Relaxed crystal structures

AlRuVO5 (P4/nmm), relaxed in r2SCAN+U:
{"group": "P4/nmm", "origin": 2, "cell": {"a": 3.906, "c": 12.836}, "sites": [["Al", "2a", 0.75, 0.25, 0], ["Ru", "2c", 0.25, 0.25, 0.1736], ["V", "2c", 0.25, 0.25, 0.4509], ["O", "2b", 0.75, 0.25, 0.5], ["O", "2c", 0.25, 0.25, 0.0101], ["O", "2c", 0.25, 0.25, 0.3216], ["O", "4f", 0.75, 0.25, 0.1421]]}

AlRuVO5 (Cc), relaxed in r2SCAN+U:
{"group": "Cc", "cell": {"a": 9.776, "b": 4.962, "c": 7.022, "beta": 111.91}, "sites": [["Ru", "4a", 0, -0.0044, 0], ["V", "4a", 0.1243, 0.5185, 0.1944], ["Al", "4a", 0.8678, 0.4971, 0.7723], ["O", "4a", -0.0083, 0.8029, 0.2486], ["O", "4a", 0.0789, 0.6432, 0.9225], ["O", "4a", 0.9104, 0.3619, 0.043], ["O", "4a", 0.1925, 0.171, 0.1519], ["O", "4a", 0.8061, 0.8258, 0.8265]]}

AlRuVO5 (Cc), relaxed in r2SCAN+U:
{"group": "Cc", "cell": {"a": 14.021, "b": 4.892, "c": 5.271, "beta": 121.67}, "sites": [["Ru", "4a", 0.247, 0.2618, 0], ["V", "4a", 0.0685, 0.2393, 0.0316], ["Al", "4a", 0.9365, 0.7426, 0.9186], ["O", "4a", 0.9973, 0.0564, 0.2312], ["O", "4a", 0.0875, 0.5917, 0.2201], ["O", "4a", 0.9069, 0.4103, 0.7174], ["O", "4a", 0.1991, 0.0772, 0.2627], ["O", "4a", 0.8007, 0.9087, 0.7504]]}

AlRuVO5 (P21/c), relaxed in r2SCAN+U:
{"group": "P2_1/c", "cell": {"a": 9.563, "b": 4.755, "c": 7.221, "beta": 111.77}, "sites": [["Al", "4e", 0.0276, 0.2479, 0.119], ["V", "4e", 0.2742, 0.2409, 0.5139], ["Ru", "4e", 0.3455, 0.7558, 0.6976], ["O", "4e", 0.0527, 0.0917, 0.367], ["O", "4e", 0.1406, 0.5542, 0.5427], ["O", "4e", 0.2344, 0.1049, 0.7456], ["O", "4e", 0.3446, 0.5793, 0.9421], ["O", "4e", 0.4542, 0.0878, 0.154]]}

AlRuVO5 (P21/c), relaxed in r2SCAN+U:
{"group": "P2_1/c", "cell": {"a": 9.542, "b": 4.794, "c": 7.3, "beta": 112.2}, "sites": [["Al", "4e", 0.0262, 0.2412, 0.1166], ["Ru", "4e", 0.269, 0.2344, 0.5059], ["V", "4e", 0.3525, 0.7636, 0.7023], ["O", "4e", 0.0491, 0.0884, 0.3625], ["O", "4e", 0.1424, 0.5561, 0.552], ["O", "4e", 0.2351, 0.0913, 0.7433], ["O", "4e", 0.3484, 0.6076, 0.9448], ["O", "4e", 0.4557, 0.079, 0.1632]]}

AlRuVO5 (P2/c), relaxed in r2SCAN+U:
{"group": "P2/c", "cell": {"a": 19.158, "b": 4.752, "c": 7.211, "beta": 111.87}, "sites": [["Al", "4g", 0.0846, 0.9984, 0.4189], ["Al", "4g", 0.0573, 0.5006, 0.1867], ["V", "4g", 0.2081, 0.9904, 0.8159], ["V", "4g", 0.4347, 0.5042, 0.7908], ["Ru", "4g", 0.2439, 0.5054, 1.0001], ["Ru", "4g", 0.3984, 0.9972, 0.6044], ["O", "2e", 0, 0.8054, 0.25], ["O", "2f", 0.5, 0.8135, 0.25], ["O", "4g", 0.0976, 0.8426, 0.6686], ["O", "4g", 0.044, 0.6533, 0.9355], ["O", "4g", 0.1415, 0.3046, 0.8456], ["O", "4g", 0.1878, 0.854, 0.0472], ["O", "4g", 0.4527, 0.651, 0.5573], ["O", "4g", 0.2435, 0.3292, 0.2445], ["O", "4g", 0.3992, 0.1727, 0.3597], ["O", "4g", 0.2979, 0.8383, 0.4564], ["O", "4g", 0.3442, 0.6611, 0.1493]]}

AlRuVO5 (P2/c), relaxed in r2SCAN+U:
{"group": "P2/c", "cell": {"a": 18.93, "b": 4.788, "c": 7.251, "beta": 111.59}, "sites": [["Al", "4g", 0.085, 0.9992, 0.417], ["Al", "4g", 0.0578, 0.5008, 0.1851], ["V", "4g", 0.2085, 0.9887, 0.8085], ["Ru", "4g", 0.4412, 0.5133, 0.7891], ["Ru", "4g", 0.2459, 0.5045, -0.0042], ["V", "4g", 0.3957, 0.9918, 0.5982], ["O", "2e", 0, 0.8053, 0.25], ["O", "2f", 0.5, 0.8344, 0.25], ["O", "4g", 0.0979, 0.8425, 0.6654], ["O", "4g", 0.0443, 0.6528, 0.9344], ["O", "4g", 0.1425, 0.3041, 0.8419], ["O", "4g", 0.1891, 0.8542, 0.0419], ["O", "4g", 0.4502, 0.671, 0.5425], ["O", "4g", 0.2442, 0.3317, 0.2391], ["O", "4g", 0.3962, 0.1477, 0.3464], ["O", "4g", 0.3005, 0.8358, 0.4544], ["O", "4g", 0.3459, 0.6721, 0.1357]]}

AlRuVO5 (P2/c), relaxed in r2SCAN+U:
{"group": "P2/c", "cell": {"a": 14.009, "b": 4.884, "c": 5.284, "beta": 121.74}, "sites": [["V", "4g", 0.0739, 0.2422, 0.0613], ["Ru", "4g", 0.252, 0.2625, 0.031], ["Al", "4g", 0.4445, 0.2495, 0.9519], ["O", "2e", 0, 0.0527, 0.25], ["O", "2f", 0.5, 0.5559, 0.25], ["O", "4g", 0.0937, 0.5871, 0.2555], ["O", "4g", 0.2033, 0.0746, 0.2887], ["O", "4g", 0.4119, 0.9088, 0.7544], ["O", "4g", 0.305, 0.4083, 0.7806]]}

AlRuVO5 (P21/c), relaxed in r2SCAN+U:
{"group": "P2_1/c", "cell": {"a": 18.99, "b": 4.852, "c": 7.18, "beta": 111.42}, "sites": [["Ru", "4e", 0.0225, 0.23, 0.1003], ["Ru", "4e", 0.1751, 0.746, 0.6983], ["V", "4e", 0.2122, 0.2682, 0.8858], ["Al", "4e", 0.3358, 0.2489, 0.2782], ["Al", "4e", 0.362, 0.7466, 0.5086], ["V", "4e", 0.4861, 0.7529, 0.8967], ["O", "4e", 0.0216, 0.0756, 0.3528], ["O", "4e", 0.079, 0.5838, 0.5534], ["O", "4e", 0.1237, 0.0912, 0.7467], ["O", "4e", 0.1767, 0.5801, 0.9552], ["O", "4e", 0.2321, 0.1045, 0.153], ["O", "4e", 0.2779, 0.5514, 0.3519], ["O", "4e", 0.3229, 0.0895, 0.5292], ["O", "4e", 0.376, 0.5922, 0.7597], ["O", "4e", 0.4195, 0.0644, 0.943], ["O", "4e", 0.4646, 0.6088, 0.1281]]}

AlRhTiO5 (P2/c), no spin, relaxed in r2SCAN+U:
{"group": "P2/c", "cell": {"a": 14.443, "b": 4.894, "c": 5.284, "beta": 122.36}, "sites": [["Ti", "4g", 0.0806, 0.2445, 0.0832], ["Rh", "4g", 0.2618, 0.2616, 0.0347], ["Al", "4g", 0.4451, 0.2523, 0.9484], ["O", "2e", 0, 0.056, 0.25], ["O", "2f", 0.5, 0.5573, 0.25], ["O", "4g", 0.0969, 0.5857, 0.2761], ["O", "4g", 0.2067, 0.0773, 0.2825], ["O", "4g", 0.4147, 0.9073, 0.7509], ["O", "4g", 0.3083, 0.3925, 0.7653]]}

AlRhTiO5 (P2/c), no spin, relaxed in r2SCAN+U:
{"group": "P2/c", "cell": {"a": 18.85, "b": 4.906, "c": 7.248, "beta": 110.72}, "sites": [["Al", "4g", 0.0828, 0.9993, 0.4091], ["Al", "4g", 0.0585, 0.4962, 0.1841], ["Ti", "4g", 0.2096, 1.0027, 0.7904], ["Ti", "4g", 0.4317, 0.4929, 0.803], ["Rh", "4g", 0.2439, 0.5042, 0.9988], ["Rh", "4g", 0.3983, 0.9955, 0.5959], ["O", "2e", 0, 0.8014, 0.25], ["O", "2f", 0.5, 0.8103, 0.25], ["O", "4g", 0.0961, 0.8484, 0.6596], ["O", "4g", 0.0443, 0.6522, 0.9324], ["O", "4g", 0.1424, 0.307, 0.8393], ["O", "4g", 0.1865, 0.8566, 0.0262], ["O", "4g", 0.4525, 0.6455, 0.5652], ["O", "4g", 0.2444, 0.3284, 0.2459], ["O", "4g", 0.3986, 0.1734, 0.3488], ["O", "4g", 0.2965, 0.828, 0.4481], ["O", "4g", 0.3448, 0.6738, 0.1479]]}

GaAlTiO5 (P2/c), no spin, relaxed in r2SCAN+U:
{"group": "P2/c", "cell": {"a": 18.581, "b": 4.913, "c": 7.187, "beta": 110.61}, "sites": [["Al", "4g", 0.0839, 0.9998, 0.4055], ["Al", "4g", 0.0602, 0.5001, 0.1868], ["Ti", "4g", 0.211, 0.9991, 0.7788], ["Ti", "4g", 0.4322, 0.4958, 0.8093], ["Ga", "4g", 0.247, 0.4931, 1.0125], ["Ga", "4g", 0.3967, 1.0045, 0.5782], ["O", "2e", 0, 0.8015, 0.25], ["O", "2f", 0.5, 0.792, 0.25], ["O", "4g", 0.0971, 0.8496, 0.659], ["O", "4g", 0.0452, 0.6516, 0.9323], ["O", "4g", 0.1455, 0.3012, 0.8464], ["O", "4g", 0.1896, 0.8421, 0.0255], ["O", "4g", 0.4506, 0.6597, 0.5627], ["O", "4g", 0.2445, 0.3449, 0.257], ["O", "4g", 0.401, 0.1564, 0.3366], ["O", "4g", 0.2956, 0.8308, 0.4494], ["O", "4g", 0.3471, 0.6731, 0.1434]]}

GaAlTiO5 (P2/c), no spin, relaxed in r2SCAN+U:
{"group": "P2/c", "cell": {"a": 14.804, "b": 4.87, "c": 5.223, "beta": 114.07}, "sites": [["Ti", "4g", 0.0725, 0.2559, 0.0473], ["Ga", "4g", 0.2975, 0.2907, 0.1513], ["Al", "4g", 0.4496, 0.2465, 0.9705], ["O", "2e", 0, 0.0587, 0.25], ["O", "2f", 0.5, 0.5565, 0.25], ["O", "4g", 0.0801, 0.5908, 0.2163], ["O", "4g", 0.1977, 0.1357, 0.2059], ["O", "4g", 0.4221, 0.9058, 0.7909], ["O", "4g", 0.3238, 0.3771, 0.8425]]}

AlRuVO5 (P2/c), relaxed in r2SCAN+U:
{"group": "P2/c", "cell": {"a": 9.822, "b": 5.011, "c": 6.968, "beta": 111.46}, "sites": [["Ru", "2a", 0, 0, 0], ["Ru", "2b", 0.5, 0.5, 0], ["V", "4g", 0.1318, 0.4812, 0.2109], ["Al", "4g", 0.6236, -0.009, 0.2143], ["O", "2e", 0, 0.7981, 0.25], ["O", "2f", 0.5, 0.2838, 0.25], ["O", "4g", 0.0843, 0.653, 0.9429], ["O", "4g", 0.5825, 0.1469, 0.9465], ["O", "4g", 0.2003, 0.1468, 0.1591], ["O", "4g", 0.687, 0.6592, 0.1619]]}

AlRuVO5 (P21/c), relaxed in r2SCAN:
{"group": "P2_1/c", "cell": {"a": 9.607, "b": 4.727, "c": 7.218, "beta": 112.15}, "sites": [["Al", "4e", 0.0278, 0.2445, 0.1197], ["V", "4e", 0.2777, 0.2339, 0.5204], ["Ru", "4e", 0.3425, 0.7605, 0.6983], ["O", "4e", 0.0533, 0.0895, 0.3688], ["O", "4e", 0.1402, 0.5522, 0.5433], ["O", "4e", 0.2344, 0.1107, 0.7491], ["O", "4e", 0.3453, 0.5763, 0.943], ["O", "4e", 0.4485, 0.0903, 0.1543]]}

AlRuVO5 (P21/c), relaxed in r2SCAN+U:
{"group": "P2_1/c", "cell": {"a": 24.23, "b": 4.837, "c": 5.288, "beta": 90.68}, "sites": [["Al", "4e", 0.0427, 0.0012, 0.1879], ["Al", "4e", 0.0989, 0.0016, 0.7531], ["Ru", "4e", 0.3462, 0.5125, 0.4821], ["Ru", "4e", 0.4484, 0.0014, 0.3263], ["V", "4e", 0.1883, 0.5061, 0.624], ["V", "4e", 0.2566, 0.0106, 0.7033], ["O", "4e", 0.0269, 0.1527, 0.8322], ["O", "4e", 0.0719, 0.695, 0.9682], ["O", "4e", 0.1128, 0.1592, 0.1022], ["O", "4e", 0.1709, 0.6367, 0.2688], ["O", "4e", 0.2203, 0.1939, 0.4125], ["O", "4e", 0.2668, 0.6709, 0.529], ["O", "4e", 0.3197, 0.1818, 0.6603], ["O", "4e", 0.3748, 0.6758, 0.7954], ["O", "4e", 0.4197, 0.1723, 1.0063], ["O", "4e", 0.4773, 0.6774, 0.1397]]}
